Relaxed structures from a DFT study of the etch step (*N)2(*NH)SiBr + HF(g) → (*N)2SiBrF···*NH2 (HF adding across the Si-N back bond (to *NH)) on β-Si3N4(0001) with 6.0 NH2 and 6.0 NH per nm²

They can include metastable forms, forms that only their symmetry keeps from distorting, and reference structures, such as a clean host or a free molecule. Many lattices were held, and may come from another functional. Learned potentials proposed many of the starting structures, and made any amorphous part.

A slab (1 Br, 1 F, 44 H, 68 N and 45 Si atoms), relaxed in r2SCAN+rVV10 with the first 60 atoms held:
159
Lattice="13.1581 0 0 -6.5791 11.3953 0 0 0 25" pbc="T T F"
H 10.907 0.976 6
H 6.859 1.361 6
H 1.971 1.461 6
H 4.328 4.775 6
H 0.28 5.159 6
H 8.55 5.26 6
H -2.251 8.573 6
H 6.859 8.958 6
H 1.971 9.058 6
H 4.546 1.866 6.36
H -0.657 2.727 6.36
H 9.269 3.005 6.359
H -2.033 5.664 6.36
H 5.922 6.525 6.36
H 2.689 6.803 6.359
H 4.546 9.463 6.36
H -0.657 10.323 6.36
H -3.89 10.602 6.359
N 8.772 0 7.197
Si 10.487 0.212 7.197
Si 7.731 1.379 7.197
Si 1.52 2.207 7.197
N -0.203 2.392 7.197
N 4.609 2.426 7.197
N 8.752 2.779 7.197
N 2.193 3.798 7.197
Si 3.908 4.011 7.197
Si 1.152 5.177 7.197
Si 8.099 6.006 7.197
N -1.97 6.225 7.197
N 6.376 6.191 7.197
N 2.173 6.577 7.197
N -4.386 7.597 7.197
Si -2.672 7.809 7.197
Si 7.731 8.975 7.197
Si 1.52 9.804 7.197
N -0.203 9.989 7.197
N 4.609 10.023 7.197
N -4.406 10.375 7.197
N 4.386 0 8.649
N 10.985 1.02 8.649
N 1.97 1.372 8.649
N 6.783 1.406 8.649
Si 5.059 1.591 8.649
Si -1.152 2.42 8.649
Si 9.251 3.586 8.649
N -2.193 3.799 8.649
N 4.406 4.818 8.649
N 0.203 5.205 8.649
N 8.549 5.171 8.649
Si -1.52 5.389 8.649
Si 5.427 6.218 8.649
Si 2.672 7.384 8.649
N 4.386 7.597 8.649
N -2.173 8.617 8.649
N 1.97 8.969 8.649
N 6.782 9.003 8.649
Si 5.059 9.188 8.649
Si -1.152 10.017 8.649
Si -3.908 11.183 8.649
Si 10.49 0.2 10.104
Si 7.741 1.386 10.094
Si 1.514 2.212 10.095
N -0.217 2.372 10.118
N 4.605 2.419 10.084
N 8.769 2.787 10.092
N 2.189 3.801 10.114
Si 3.909 4.008 10.094
Si 1.159 5.192 10.099
Si 8.089 6.007 10.099
N -1.968 6.201 10.098
N 6.365 6.196 10.09
N 2.18 6.592 10.097
N 8.77 7.598 10.122
Si -2.669 7.792 10.101
Si 7.732 8.984 10.103
Si 1.502 9.806 10.099
N -0.223 9.99 10.095
N 4.623 10.017 10.097
N -4.41 10.394 10.096
N 2.194 11.394 10.117
N 6.778 1.403 11.526
Si 5.068 1.589 11.534
N 4.396 4.838 11.529
N 0.209 5.202 11.548
N 8.555 5.172 11.544
Si 5.42 6.228 11.548
N -2.181 8.599 11.549
N 1.942 8.974 11.549
N 10.966 1 11.572
N 1.997 1.388 11.555
Si -1.154 2.369 11.59
Si 9.25 3.591 11.558
Si -1.509 5.376 11.564
Si 2.666 7.41 11.558
N 6.786 9.003 11.552
Si 5.072 9.206 11.572
Si -1.175 9.999 11.553
Si -3.913 11.18 11.563
N 4.38 0.001 11.652
N -2.173 3.772 11.695
N 4.383 7.614 11.66
N 4.61 2.511 12.893
N 8.696 2.735 12.924
N 6.423 6.192 12.93
N -1.999 6.257 12.941
N 2.143 6.556 12.945
N -0.187 9.974 12.941
N -4.458 10.33 12.932
Si 10.406 0.236 13.034
Si 7.68 1.363 12.995
N -0.118 2.247 13.026
Si 1.612 2.258 12.98
Si 3.916 4.065 12.993
Si 1.131 5.188 13.009
Si 8.122 5.996 13.008
Si -2.684 7.826 13.021
Si 7.711 8.941 13.021
Si 1.507 9.789 13.014
N 4.561 10.091 12.952
N 2.202 3.841 13.093
N 2.127 11.385 13.123
N 8.774 7.585 13.156
H 9.437 2.699 13.625
H -2.412 5.628 13.632
H 2.887 6.52 13.644
H 6.099 6.881 13.613
H -0.557 10.608 13.647
H 4.439 1.914 13.694
H -0.469 2.914 13.723
H 4.228 9.451 13.673
H -3.808 10.416 13.71
H -0.1 0.772 14.062
N 6.705 1.299 14.424
N 4.304 4.938 14.425
N 0.153 5.026 14.417
N 8.689 5.176 14.42
N -2.26 8.711 14.437
N 6.704 8.783 14.415
N 2.083 8.999 14.434
N 10.621 1.206 14.461
H 8.355 4.237 14.588
H 5.276 5.16 14.589
H -0.525 5.748 14.619
H 1.765 8.062 14.635
H -1.283 8.864 14.638
H 6.182 2.119 14.698
H 6.175 9.612 14.655
F 13.025 0.175 14.819
H 11.477 1.185 14.992
Br 2.423 1.439 14.979
H 9.846 1.057 15.095
H 7.148 0.872 15.226
H 0.643 4.722 15.249
H 7.233 8.485 15.227
H 3.856 4.579 15.26
H 8.664 5.733 15.265
H -2.783 8.475 15.27
H 2.125 9.57 15.267

A slab (1 Br, 1 F, 44 H, 68 N and 45 Si atoms), relaxed in r2SCAN+rVV10 with the first 60 atoms held:
159
Lattice="13.1581 0 0 -6.5791 11.3953 0 0 0 25" pbc="T T F"
H 10.907 0.976 6
H 6.859 1.361 6
H 1.971 1.461 6
H 4.328 4.775 6
H 0.28 5.159 6
H 8.55 5.26 6
H -2.251 8.573 6
H 6.859 8.958 6
H 1.971 9.058 6
H 4.546 1.866 6.36
H -0.657 2.727 6.36
H 9.269 3.005 6.359
H -2.033 5.664 6.36
H 5.922 6.525 6.36
H 2.689 6.803 6.359
H 4.546 9.463 6.36
H -0.657 10.323 6.36
H -3.89 10.602 6.359
N 8.772 0 7.197
Si 10.487 0.212 7.197
Si 7.731 1.379 7.197
Si 1.52 2.207 7.197
N -0.203 2.392 7.197
N 4.609 2.426 7.197
N 8.752 2.779 7.197
N 2.193 3.798 7.197
Si 3.908 4.011 7.197
Si 1.152 5.177 7.197
Si 8.099 6.006 7.197
N -1.97 6.225 7.197
N 6.376 6.191 7.197
N 2.173 6.577 7.197
N -4.386 7.597 7.197
Si -2.672 7.809 7.197
Si 7.731 8.975 7.197
Si 1.52 9.804 7.197
N -0.203 9.989 7.197
N 4.609 10.023 7.197
N -4.406 10.375 7.197
N 4.386 0 8.649
N 10.985 1.02 8.649
N 1.97 1.372 8.649
N 6.783 1.406 8.649
Si 5.059 1.591 8.649
Si -1.152 2.42 8.649
Si 9.251 3.586 8.649
N -2.193 3.799 8.649
N 4.406 4.818 8.649
N 0.203 5.205 8.649
N 8.549 5.171 8.649
Si -1.52 5.389 8.649
Si 5.427 6.218 8.649
Si 2.672 7.384 8.649
N 4.386 7.597 8.649
N -2.173 8.617 8.649
N 1.97 8.969 8.649
N 6.782 9.003 8.649
Si 5.059 9.188 8.649
Si -1.152 10.017 8.649
Si -3.908 11.183 8.649
N 8.775 0.001 10.127
Si 10.491 0.196 10.097
Si 7.729 1.386 10.113
Si 1.521 2.217 10.084
N -0.212 2.406 10.098
N 4.614 2.409 10.103
N 8.765 2.788 10.101
N 2.195 3.802 10.113
Si 3.921 3.999 10.103
Si 1.163 5.191 10.096
Si 8.084 6.01 10.102
N -1.961 6.217 10.09
N 6.36 6.189 10.092
N 2.174 6.595 10.097
N -4.386 7.597 10.124
Si -2.668 7.804 10.104
Si 7.736 8.983 10.102
Si 1.504 9.804 10.103
N -0.219 9.989 10.095
N 4.623 10.013 10.097
N -4.402 10.387 10.093
N 1.949 1.374 11.531
Si -1.2 2.431 11.506
N 4.396 4.812 11.547
Si -1.506 5.406 11.549
N 11.009 1.005 11.559
N 6.792 1.408 11.566
Si 5.071 1.586 11.579
Si 9.233 3.611 11.558
N -2.195 3.815 11.641
N 0.211 5.192 11.55
N 8.538 5.187 11.559
Si 5.41 6.207 11.552
Si 2.665 7.406 11.561
N 4.383 7.6 11.644
N -2.168 8.598 11.556
N 1.95 8.975 11.554
N 6.796 9.004 11.554
Si 5.082 9.18 11.558
Si -1.167 10.005 11.56
Si -3.909 11.183 11.556
N -2.197 11.393 11.639
N 4.526 2.455 12.938
N 8.754 2.724 12.929
N 6.419 6.227 12.926
N -2.012 6.26 12.932
N 2.163 6.543 12.95
N -0.164 10.005 12.94
N 4.569 10.046 12.944
N -4.445 10.341 12.928
Si 10.453 0.204 13.003
Si 1.612 2.224 12.967
N -0.182 2.432 13
Si 3.907 4.043 13.031
Si 1.15 5.185 13.008
Si 8.107 6.022 13.022
Si -2.678 7.841 13.037
Si 7.723 8.962 13.027
Si 1.528 9.806 13.018
N 8.765 0.002 13.132
Si 7.71 1.372 13.052
N 2.178 3.803 13.116
N -4.379 7.601 13.173
H -0.361 3.321 13.523
H -0.674 1.73 13.641
H -2.377 5.62 13.636
H 2.925 6.451 13.632
H 6.081 6.902 13.614
H 4.118 9.407 13.604
H -0.519 10.661 13.637
H -3.872 10.528 13.746
H 4.453 1.956 13.834
H 9.067 3.167 13.785
F 1.867 1.34 14.25
N 11.143 0.994 14.403
N 0.131 5.002 14.391
N 4.268 4.991 14.41
N -2.23 8.686 14.448
N 6.725 8.855 14.425
N 2.123 9.006 14.423
N 6.819 1.285 14.488
H 5.244 5.248 14.483
N 8.602 5.171 14.457
H -0.523 5.747 14.593
H 1.844 8.051 14.595
H -1.274 8.933 14.645
H 6.051 9.59 14.579
H 7.954 4.471 14.804
H 10.593 1.719 14.851
H 6.086 1.88 14.882
H 11.467 0.353 15.117
H 7.219 0.734 15.234
H 4.038 4.441 15.249
H 0.635 4.721 15.226
H 8.813 5.804 15.22
H -2.796 8.601 15.278
H 7.21 8.619 15.281
H 2.106 9.555 15.272
Br 4.274 2.284 16.36

A slab (1 Br, 1 F, 44 H, 68 N and 45 Si atoms), relaxed in r2SCAN+rVV10 with the first 60 atoms held:
159
Lattice="13.1581 0 0 -6.5791 11.3953 0 0 0 25" pbc="T T F"
H 10.907 0.976 6
H 6.859 1.361 6
H 1.971 1.461 6
H 4.328 4.775 6
H 0.28 5.159 6
H 8.55 5.26 6
H -2.251 8.573 6
H 6.859 8.958 6
H 1.971 9.058 6
H 4.546 1.866 6.36
H -0.657 2.727 6.36
H 9.269 3.005 6.359
H -2.033 5.664 6.36
H 5.922 6.525 6.36
H 2.689 6.803 6.359
H 4.546 9.463 6.36
H -0.657 10.323 6.36
H -3.89 10.602 6.359
N 8.772 0 7.197
Si 10.487 0.212 7.197
Si 7.731 1.379 7.197
Si 1.52 2.207 7.197
N -0.203 2.392 7.197
N 4.609 2.426 7.197
N 8.752 2.779 7.197
N 2.193 3.798 7.197
Si 3.908 4.011 7.197
Si 1.152 5.177 7.197
Si 8.099 6.006 7.197
N -1.97 6.225 7.197
N 6.376 6.191 7.197
N 2.173 6.577 7.197
N -4.386 7.597 7.197
Si -2.672 7.809 7.197
Si 7.731 8.975 7.197
Si 1.52 9.804 7.197
N -0.203 9.989 7.197
N 4.609 10.023 7.197
N -4.406 10.375 7.197
N 4.386 0 8.649
N 10.985 1.02 8.649
N 1.97 1.372 8.649
N 6.783 1.406 8.649
Si 5.059 1.591 8.649
Si -1.152 2.42 8.649
Si 9.251 3.586 8.649
N -2.193 3.799 8.649
N 4.406 4.818 8.649
N 0.203 5.205 8.649
N 8.549 5.171 8.649
Si -1.52 5.389 8.649
Si 5.427 6.218 8.649
Si 2.672 7.384 8.649
N 4.386 7.597 8.649
N -2.173 8.617 8.649
N 1.97 8.969 8.649
N 6.782 9.003 8.649
Si 5.059 9.188 8.649
Si -1.152 10.017 8.649
Si -3.908 11.183 8.649
N 8.773 -0.001 10.132
Si 10.492 0.197 10.096
Si 7.738 1.389 10.102
Si 1.508 2.21 10.098
N -0.218 2.385 10.098
N 4.617 2.41 10.097
N 8.759 2.791 10.097
N 2.192 3.797 10.121
Si 3.913 3.997 10.099
Si 1.159 5.19 10.101
Si 8.088 6.009 10.106
N -1.961 6.213 10.094
N 6.361 6.188 10.091
N 2.178 6.593 10.093
N -4.384 7.6 10.119
Si -2.665 7.798 10.103
Si 7.739 8.985 10.1
Si 1.503 9.805 10.102
N -0.221 9.988 10.097
N 4.62 10.011 10.094
N -4.405 10.395 10.094
Si -1.174 2.415 11.55
N 4.403 4.801 11.549
Si 5.413 6.204 11.548
N 6.795 9.002 11.548
Si 5.082 9.174 11.549
N 10.989 1.002 11.556
N 1.953 1.378 11.568
N 6.799 1.401 11.558
Si 5.08 1.579 11.554
Si 9.239 3.615 11.554
N -2.195 3.802 11.634
N 0.218 5.215 11.554
N 8.535 5.188 11.561
Si -1.502 5.387 11.551
Si 2.667 7.406 11.551
N 4.383 7.595 11.636
N -2.166 8.592 11.559
N 1.952 8.979 11.558
Si -1.167 9.998 11.561
Si -3.916 11.186 11.562
N -2.197 11.392 11.651
N 4.57 2.46 12.929
N 8.747 2.727 12.921
N 6.402 6.2 12.93
N -1.999 6.253 12.937
N 2.171 6.539 12.934
N -0.158 10.016 12.941
N 4.562 10.039 12.929
N -4.429 10.311 12.921
Si 10.468 0.205 12.991
Si 7.727 1.372 13.025
Si 1.509 2.256 12.98
N -0.18 2.421 12.95
Si 3.903 4.032 13.016
Si 1.143 5.182 13.021
Si 8.092 6.005 13.046
Si -2.687 7.819 13.028
Si 7.72 8.942 13.019
Si 1.534 9.802 13.026
N 2.192 3.81 13.133
N 8.774 0.003 13.198
N 8.774 7.585 13.154
H -0.532 3.084 13.645
H 2.92 6.496 13.627
H 6.052 6.851 13.634
H 4.168 9.402 13.622
H -0.518 10.665 13.64
H 4.324 1.841 13.696
H 9.295 2.975 13.743
H -2.198 5.607 13.695
H -3.764 10.373 13.688
N 6.744 1.322 14.446
N 4.308 4.912 14.438
N 0.197 5.095 14.445
N -2.249 8.7 14.44
N 6.725 8.842 14.422
N 2.095 8.977 14.435
N 11.064 0.982 14.479
H 12.084 0.967 14.496
N 8.369 5.224 14.545
H 6.141 2.112 14.631
H 7.952 4.305 14.63
H 5.278 5.133 14.62
H 1.788 8.023 14.568
H -1.273 8.886 14.618
H 6.123 9.621 14.643
H -0.429 5.837 14.713
H 10.797 2.327 14.83
Br 1.996 1.303 15.004
H 9.288 5.173 14.964
F 10.616 3.325 15.1
H 0.596 4.621 15.243
H 7.197 8.491 15.245
H 10.731 0.438 15.273
H 7.241 1.049 15.284
H 3.83 4.604 15.275
H -2.748 8.449 15.283
H 2.012 9.51 15.292

A slab (1 Br, 1 F, 44 H, 68 N and 45 Si atoms), relaxed in r2SCAN+rVV10 with the first 60 atoms held:
159
Lattice="13.1581 0 0 -6.5791 11.3953 0 0 0 25" pbc="T T F"
H 10.907 0.976 6
H 6.859 1.361 6
H 1.971 1.461 6
H 4.328 4.775 6
H 0.28 5.159 6
H 8.55 5.26 6
H -2.251 8.573 6
H 6.859 8.958 6
H 1.971 9.058 6
H 4.546 1.866 6.36
H -0.657 2.727 6.36
H 9.269 3.005 6.359
H -2.033 5.664 6.36
H 5.922 6.525 6.36
H 2.689 6.803 6.359
H 4.546 9.463 6.36
H -0.657 10.323 6.36
H -3.89 10.602 6.359
N 8.772 0 7.197
Si 10.487 0.212 7.197
Si 7.731 1.379 7.197
Si 1.52 2.207 7.197
N -0.203 2.392 7.197
N 4.609 2.426 7.197
N 8.752 2.779 7.197
N 2.193 3.798 7.197
Si 3.908 4.011 7.197
Si 1.152 5.177 7.197
Si 8.099 6.006 7.197
N -1.97 6.225 7.197
N 6.376 6.191 7.197
N 2.173 6.577 7.197
N -4.386 7.597 7.197
Si -2.672 7.809 7.197
Si 7.731 8.975 7.197
Si 1.52 9.804 7.197
N -0.203 9.989 7.197
N 4.609 10.023 7.197
N -4.406 10.375 7.197
N 4.386 0 8.649
N 10.985 1.02 8.649
N 1.97 1.372 8.649
N 6.783 1.406 8.649
Si 5.059 1.591 8.649
Si -1.152 2.42 8.649
Si 9.251 3.586 8.649
N -2.193 3.799 8.649
N 4.406 4.818 8.649
N 0.203 5.205 8.649
N 8.549 5.171 8.649
Si -1.52 5.389 8.649
Si 5.427 6.218 8.649
Si 2.672 7.384 8.649
N 4.386 7.597 8.649
N -2.173 8.617 8.649
N 1.97 8.969 8.649
N 6.782 9.003 8.649
Si 5.059 9.188 8.649
Si -1.152 10.017 8.649
Si -3.908 11.183 8.649
Si 10.49 0.199 10.105
Si 7.74 1.388 10.101
Si 1.509 2.21 10.099
N -0.216 2.386 10.1
N 4.617 2.412 10.098
N 8.758 2.792 10.095
N 2.192 3.801 10.127
Si 3.915 3.999 10.1
Si 1.159 5.191 10.095
Si 8.087 6.009 10.102
N -1.962 6.211 10.094
N 6.361 6.186 10.092
N 2.178 6.592 10.095
N -4.382 7.598 10.124
Si -2.663 7.799 10.103
Si 7.74 8.985 10.1
Si 1.504 9.806 10.1
N -0.221 9.989 10.095
N 4.619 10.011 10.092
N -4.403 10.396 10.095
N 2.191 11.394 10.119
N 6.797 8.998 11.547
Si 5.081 9.18 11.548
N 10.975 0.997 11.563
N 1.976 1.389 11.566
N 6.803 1.422 11.559
Si 5.084 1.584 11.555
Si -1.178 2.394 11.552
Si 9.244 3.609 11.551
N 10.964 3.795 11.633
N 4.406 4.802 11.554
N 0.209 5.217 11.55
N 8.533 5.182 11.556
Si -1.516 5.383 11.554
Si 5.415 6.207 11.551
Si 2.67 7.411 11.551
N 4.385 7.594 11.637
N -2.163 8.593 11.559
N 1.951 8.977 11.553
Si -1.159 9.999 11.562
Si -3.907 11.192 11.559
N 4.391 -0.001 11.652
N -0.162 2.407 12.93
N 4.571 2.461 12.933
N 8.749 2.741 12.937
N -2.007 6.245 12.945
N 6.411 6.209 12.936
N 2.175 6.534 12.936
N -0.149 10.008 12.941
N 4.578 10.038 12.925
N -4.42 10.316 12.917
Si 10.49 0.204 13.048
Si 7.737 1.367 13.022
Si 1.512 2.245 12.988
Si 3.907 4.03 13.019
Si 1.157 5.173 12.981
Si 8.106 6.007 13.026
Si -2.684 7.821 13.026
Si 7.719 8.956 13.018
Si 1.549 9.814 13.021
N 8.777 0.009 13.154
N 2.191 3.81 13.153
N 8.772 7.592 13.174
H -2.404 5.606 13.638
H 2.933 6.486 13.619
H 6.077 6.891 13.62
H 4.211 9.407 13.636
H -0.5 10.67 13.633
H 4.335 1.84 13.701
H 9.404 2.9 13.697
H -3.754 10.376 13.683
H -0.655 2.734 13.759
N 6.753 1.306 14.442
N 4.315 4.915 14.441
N 8.635 5.198 14.444
N -2.236 8.708 14.432
N 6.724 8.87 14.426
N 2.124 9.008 14.427
N 11.034 0.824 14.548
N 0.189 5.257 14.472
H -0.304 6.149 14.508
H 5.289 5.15 14.579
H 1.832 8.067 14.64
H -1.266 8.938 14.589
H 6.093 9.641 14.602
H 12.04 0.828 14.671
H 6.169 2.103 14.656
H 8.287 4.283 14.683
H -0.868 4.37 14.783
H 10.679 1.684 14.945
Br 2.01 1.301 15.005
F -1.669 3.739 15.028
H 7.243 0.986 15.268
H 3.9 4.546 15.288
H 0.819 5.198 15.27
H 8.793 5.765 15.263
H -2.718 8.471 15.288
H 7.235 8.633 15.268
H 2.262 9.577 15.25

A slab (1 Br, 1 F, 44 H, 68 N and 45 Si atoms), relaxed in r2SCAN+rVV10 with the first 60 atoms held:
159
Lattice="13.1581 0 0 -6.5791 11.3953 0 0 0 25" pbc="T T F"
H 10.907 0.976 6
H 6.859 1.361 6
H 1.971 1.461 6
H 4.328 4.775 6
H 0.28 5.159 6
H 8.55 5.26 6
H -2.251 8.573 6
H 6.859 8.958 6
H 1.971 9.058 6
H 4.546 1.866 6.36
H -0.657 2.727 6.36
H 9.269 3.005 6.359
H -2.033 5.664 6.36
H 5.922 6.525 6.36
H 2.689 6.803 6.359
H 4.546 9.463 6.36
H -0.657 10.323 6.36
H -3.89 10.602 6.359
N 8.772 0 7.197
Si 10.487 0.212 7.197
Si 7.731 1.379 7.197
Si 1.52 2.207 7.197
N -0.203 2.392 7.197
N 4.609 2.426 7.197
N 8.752 2.779 7.197
N 2.193 3.798 7.197
Si 3.908 4.011 7.197
Si 1.152 5.177 7.197
Si 8.099 6.006 7.197
N -1.97 6.225 7.197
N 6.376 6.191 7.197
N 2.173 6.577 7.197
N -4.386 7.597 7.197
Si -2.672 7.809 7.197
Si 7.731 8.975 7.197
Si 1.52 9.804 7.197
N -0.203 9.989 7.197
N 4.609 10.023 7.197
N -4.406 10.375 7.197
N 4.386 0 8.649
N 10.985 1.02 8.649
N 1.97 1.372 8.649
N 6.783 1.406 8.649
Si 5.059 1.591 8.649
Si -1.152 2.42 8.649
Si 9.251 3.586 8.649
N -2.193 3.799 8.649
N 4.406 4.818 8.649
N 0.203 5.205 8.649
N 8.549 5.171 8.649
Si -1.52 5.389 8.649
Si 5.427 6.218 8.649
Si 2.672 7.384 8.649
N 4.386 7.597 8.649
N -2.173 8.617 8.649
N 1.97 8.969 8.649
N 6.782 9.003 8.649
Si 5.059 9.188 8.649
Si -1.152 10.017 8.649
Si -3.908 11.183 8.649
N 8.772 0 10.131
Si 10.49 0.196 10.093
Si 7.737 1.39 10.103
Si 1.51 2.21 10.097
N -0.216 2.385 10.096
N 4.617 2.41 10.098
N 8.757 2.791 10.095
N 2.192 3.797 10.12
Si 3.913 3.998 10.1
Si 1.158 5.19 10.105
Si 8.087 6.009 10.106
N -1.96 6.213 10.094
N 6.36 6.188 10.093
N 2.177 6.593 10.093
N -4.384 7.599 10.119
Si -2.665 7.798 10.103
Si 7.739 8.985 10.1
Si 1.502 9.805 10.102
N -0.222 9.989 10.098
N 4.619 10.012 10.094
N -4.404 10.395 10.095
Si -1.177 2.417 11.541
Si 2.669 7.408 11.548
N 6.795 9.004 11.549
N 10.985 1.005 11.551
N 1.949 1.377 11.57
N 6.799 1.405 11.56
Si 5.078 1.581 11.556
Si 9.24 3.616 11.55
N -2.195 3.803 11.625
N 4.402 4.801 11.55
N 0.221 5.214 11.561
N 8.533 5.186 11.561
Si -1.497 5.387 11.551
Si 5.412 6.203 11.551
N 4.385 7.597 11.636
N -2.167 8.59 11.56
N 1.955 8.983 11.557
Si 5.083 9.176 11.55
Si -1.169 9.998 11.561
Si -3.917 11.186 11.563
N -2.198 11.393 11.653
N -0.184 2.421 12.941
N 4.564 2.461 12.931
N 8.758 2.721 12.919
N -2.01 6.246 12.935
N 6.401 6.199 12.935
N 2.169 6.548 12.928
N -0.159 10.014 12.94
N 4.566 10.046 12.932
N -4.426 10.309 12.922
Si 10.462 0.207 12.982
Si 7.727 1.373 13.027
Si 1.504 2.259 12.979
Si 3.897 4.035 13.02
Si 1.149 5.191 13.039
Si 8.092 6.003 13.045
Si -2.689 7.816 13.028
Si 7.72 8.941 13.019
Si 1.532 9.799 13.027
N 2.187 3.809 13.13
N 8.772 0.002 13.201
N 8.773 7.583 13.155
H 2.903 6.524 13.636
H 6.05 6.852 13.636
H 4.167 9.408 13.623
H -0.524 10.652 13.646
H 4.312 1.842 13.695
H -0.593 3.018 13.66
H 9.309 2.975 13.734
H -2.214 5.599 13.691
H -3.761 10.37 13.689
N 6.744 1.335 14.446
N 4.296 4.913 14.439
N -2.247 8.691 14.443
N 6.724 8.842 14.422
N 2.093 8.977 14.438
H 12.076 0.904 14.527
N 11.06 0.996 14.474
N 0.317 5.248 14.527
N 8.372 5.207 14.539
H 6.126 2.116 14.617
H 7.909 4.31 14.622
H 1.78 8.025 14.583
H -1.268 8.861 14.626
H 6.121 9.62 14.641
H 10.902 2.324 14.741
H 5.258 5.134 14.65
H -0.426 5.917 14.66
H 9.297 5.107 14.936
Br 1.963 1.301 15.006
F 10.847 3.383 14.952
H 0.183 4.433 15.106
H 7.194 8.489 15.246
H 10.666 0.499 15.271
H 7.23 1.068 15.292
H 3.762 4.675 15.265
H -2.749 8.437 15.283
H 2.014 9.516 15.291

A slab (1 Br, 1 F, 44 H, 68 N and 45 Si atoms), relaxed in r2SCAN+rVV10 with the first 60 atoms held:
159
Lattice="13.1581 0 0 -6.5791 11.3953 0 0 0 25" pbc="T T F"
H 10.907 0.976 6
H 6.859 1.361 6
H 1.971 1.461 6
H 4.328 4.775 6
H 0.28 5.159 6
H 8.55 5.26 6
H -2.251 8.573 6
H 6.859 8.958 6
H 1.971 9.058 6
H 4.546 1.866 6.36
H -0.657 2.727 6.36
H 9.269 3.005 6.359
H -2.033 5.664 6.36
H 5.922 6.525 6.36
H 2.689 6.803 6.359
H 4.546 9.463 6.36
H -0.657 10.323 6.36
H -3.89 10.602 6.359
N 8.772 0 7.197
Si 10.487 0.212 7.197
Si 7.731 1.379 7.197
Si 1.52 2.207 7.197
N -0.203 2.392 7.197
N 4.609 2.426 7.197
N 8.752 2.779 7.197
N 2.193 3.798 7.197
Si 3.908 4.011 7.197
Si 1.152 5.177 7.197
Si 8.099 6.006 7.197
N -1.97 6.225 7.197
N 6.376 6.191 7.197
N 2.173 6.577 7.197
N -4.386 7.597 7.197
Si -2.672 7.809 7.197
Si 7.731 8.975 7.197
Si 1.52 9.804 7.197
N -0.203 9.989 7.197
N 4.609 10.023 7.197
N -4.406 10.375 7.197
N 4.386 0 8.649
N 10.985 1.02 8.649
N 1.97 1.372 8.649
N 6.783 1.406 8.649
Si 5.059 1.591 8.649
Si -1.152 2.42 8.649
Si 9.251 3.586 8.649
N -2.193 3.799 8.649
N 4.406 4.818 8.649
N 0.203 5.205 8.649
N 8.549 5.171 8.649
Si -1.52 5.389 8.649
Si 5.427 6.218 8.649
Si 2.672 7.384 8.649
N 4.386 7.597 8.649
N -2.173 8.617 8.649
N 1.97 8.969 8.649
N 6.782 9.003 8.649
Si 5.059 9.188 8.649
Si -1.152 10.017 8.649
Si -3.908 11.183 8.649
N 8.772 -0.001 10.127
Si 10.492 0.198 10.1
Si 7.74 1.389 10.101
Si 1.508 2.212 10.093
N -0.217 2.387 10.098
N 4.613 2.413 10.095
N 8.76 2.792 10.094
N 2.192 3.8 10.126
Si 3.914 4.002 10.1
Si 1.158 5.193 10.101
Si 8.086 6.007 10.102
N -1.963 6.211 10.093
N 6.36 6.189 10.094
N 2.181 6.592 10.095
N -4.385 7.597 10.127
Si -2.665 7.797 10.102
Si 7.736 8.984 10.103
Si 1.505 9.805 10.102
N -0.22 9.99 10.094
N 4.619 10.01 10.094
N -4.404 10.393 10.094
N 4.385 -0.001 11.649
N 10.987 1.001 11.554
N 1.963 1.378 11.561
N 6.795 1.414 11.552
Si 5.078 1.583 11.55
Si -1.173 2.403 11.553
Si 9.243 3.602 11.557
N -2.192 3.797 11.649
N 4.409 4.806 11.551
N 0.213 5.219 11.553
N 8.532 5.174 11.554
Si -1.508 5.388 11.557
Si 5.419 6.211 11.557
Si 2.668 7.405 11.556
N 4.386 7.599 11.648
N -2.17 8.6 11.554
N 1.951 8.975 11.555
N 6.793 9.007 11.552
Si 5.076 9.186 11.559
Si -1.164 10.001 11.557
Si -3.91 11.184 11.559
N -0.162 2.414 12.945
N 4.568 2.464 12.923
N 8.748 2.726 12.936
N 6.418 6.21 12.941
N -2.013 6.254 12.937
N 2.167 6.535 12.939
N -0.159 10.011 12.937
N 4.567 10.057 12.936
N -4.422 10.319 12.926
Si 10.471 0.229 13.022
Si 7.723 1.362 13.017
Si 1.52 2.264 12.959
Si 3.907 4.036 13.016
Si 1.135 5.181 13.018
Si 8.116 6.006 13.02
Si -2.685 7.827 13.022
Si 7.715 8.956 13.023
Si 1.536 9.803 13.022
N 2.196 3.815 13.141
N 8.77 7.594 13.173
N 2.187 11.393 13.175
H 9.506 2.671 13.62
H -0.499 3.094 13.631
H -2.434 5.623 13.621
H 2.913 6.5 13.634
H 6.088 6.901 13.619
H 4.188 9.425 13.641
H -0.516 10.665 13.634
H 4.384 1.85 13.709
H -3.732 10.348 13.674
N 10.893 1.152 14.417
N 6.729 1.309 14.434
N 4.321 4.913 14.437
N 0.15 5.064 14.424
N 8.686 5.177 14.423
N -2.241 8.717 14.431
N 6.718 8.862 14.425
N 2.097 8.98 14.429
H 11.877 1.329 14.561
H 8.389 4.221 14.563
H 5.292 5.149 14.587
H -0.525 5.793 14.604
H 1.774 8.037 14.594
H -1.258 8.901 14.58
H 6.093 9.633 14.619
H 6.184 2.132 14.65
Br 2.071 1.326 15.014
H 10.495 0.784 15.274
H 7.226 0.994 15.259
H 3.87 4.596 15.285
H 0.621 4.762 15.267
H 8.634 5.711 15.281
H -2.687 8.403 15.283
H 7.225 8.623 15.269
H 2.099 9.528 15.279
H 0.379 0.166 15.938
F 6.277 11.154 16.442
